Relaxed point defects in PbTi2O6 (C2/m)

Each is one defect in a periodic cell, named by the atoms that it adds and removes. Nearby atoms may have rearranged, and its site needn't be the most stable one. Unless it was free, the lattice is the bulk crystal's, which may come from another functional.

One Ti vacancy (O72Pb12Ti23), relaxed in r2SCAN:
107
Lattice="0 -10.9719 0 7.8419 16.4579 -6.035 3.9695 0 12.0819" pbc="T T T"
O 6.718 5.413 -4.372
O 6.825 9.129 -4.211
O 6.801 12.924 -4.144
Ti 4.99 9.14 -3.751
Ti 4.97 1.86 -3.712
O 4.606 3.688 -3.466
O 4.632 7.297 -3.52
O 8.123 10.957 -2.482
O 3.387 5.497 -2.405
O 8.312 7.304 -2.405
Ti 7.81 9 -2.374
Ti 7.719 12.652 -2.31
O 5.979 9.136 -1.921
O 5.915 1.822 -1.833
O 6.378 5.567 -1.672
O 7.427 4.755 -1.565
O 3.727 -0.017 -0.672
O 8.6 12.932 -0.691
O 3.752 -3.559 -0.645
O 3.662 3.577 -0.597
O 8.651 9.223 -0.626
O 8.287 5.185 -0.545
Pb 4.993 -1.796 -0.067
Pb 0.058 -7.319 0.006
Pb 0.044 -0.01 -0.034
Pb 4.849 1.801 0.042
Pb 4.881 5.479 0.039
O 1.259 -1.857 0.55
O 6.131 7.429 0.644
O 1.175 -9.174 0.671
O 1.176 -5.383 0.673
O 6.106 0.008 0.657
O 6.049 3.554 0.674
O 3.991 -1.858 1.815
O 8.767 7.301 1.817
O 3.796 -5.392 1.885
O 3.837 1.798 1.926
O 8.769 3.635 1.865
O 8.775 11.018 1.859
Ti 2.223 -1.814 2.182
Ti 6.971 0.008 2.341
Ti 6.951 3.657 2.31
Ti 6.947 7.334 2.299
Ti 1.997 -5.462 2.367
Ti 1.944 1.692 2.426
O 6.49 5.491 2.444
O 1.641 -7.275 2.472
O 1.734 -0.123 2.451
O 1.488 -3.493 2.65
O 6.555 1.832 2.566
O 6.605 9.163 2.594
O 10.202 5.484 3.523
O 10.172 9.158 3.497
O 10.198 12.812 3.528
O 5.286 -3.647 3.56
O 5.271 0.006 3.565
O 5.241 3.676 3.554
Ti 4.865 -1.813 3.745
Ti 4.83 1.835 3.675
Ti 9.74 3.658 3.692
Ti 4.826 5.504 3.699
Ti 9.781 7.326 3.722
Ti 9.787 10.986 3.736
O 2.999 -5.42 4.186
O 3.036 -1.814 4.157
O 3.027 1.804 4.226
O 7.946 3.689 4.187
O 7.975 7.285 4.178
O 7.978 10.999 4.211
O 5.693 -1.815 5.442
O 5.699 1.832 5.413
O 5.692 5.498 5.394
O 10.672 7.348 5.356
O 10.657 10.984 5.41
O 10.671 14.607 5.351
Pb 1.987 -9.015 6.038
Pb 6.913 0.028 6.039
Pb 6.832 3.647 6.003
Pb 6.869 7.328 5.995
Pb 1.997 -5.462 6.06
Pb 2.053 -1.893 6.07
O 3.001 0.018 6.649
O 8.048 5.476 6.619
O 3.205 -7.259 6.663
O 3.172 -3.69 6.666
O 8.082 1.879 6.68
O 8.085 9.128 6.652
O 5.882 -3.697 7.878
O 5.821 0.008 7.856
O 5.865 3.712 7.905
Ti 8.987 5.485 8.194
Ti 4.009 0.009 8.336
Ti 4.055 -7.293 8.369
Ti 4.09 -3.656 8.405
O 3.614 -1.828 8.443
O 3.617 -9.132 8.48
O 3.634 -5.469 8.544
O 8.548 0.011 8.499
O 7.258 -1.822 9.493
O 7.226 1.832 9.523
Ti 6.847 0.001 9.71
Ti 6.889 -3.66 9.757
Ti 6.877 3.677 9.777
O 5.029 -7.287 10.226
O 5.048 -3.652 10.194
O 5.018 -0.002 10.174
Pb 3.97 -3.621 12.071
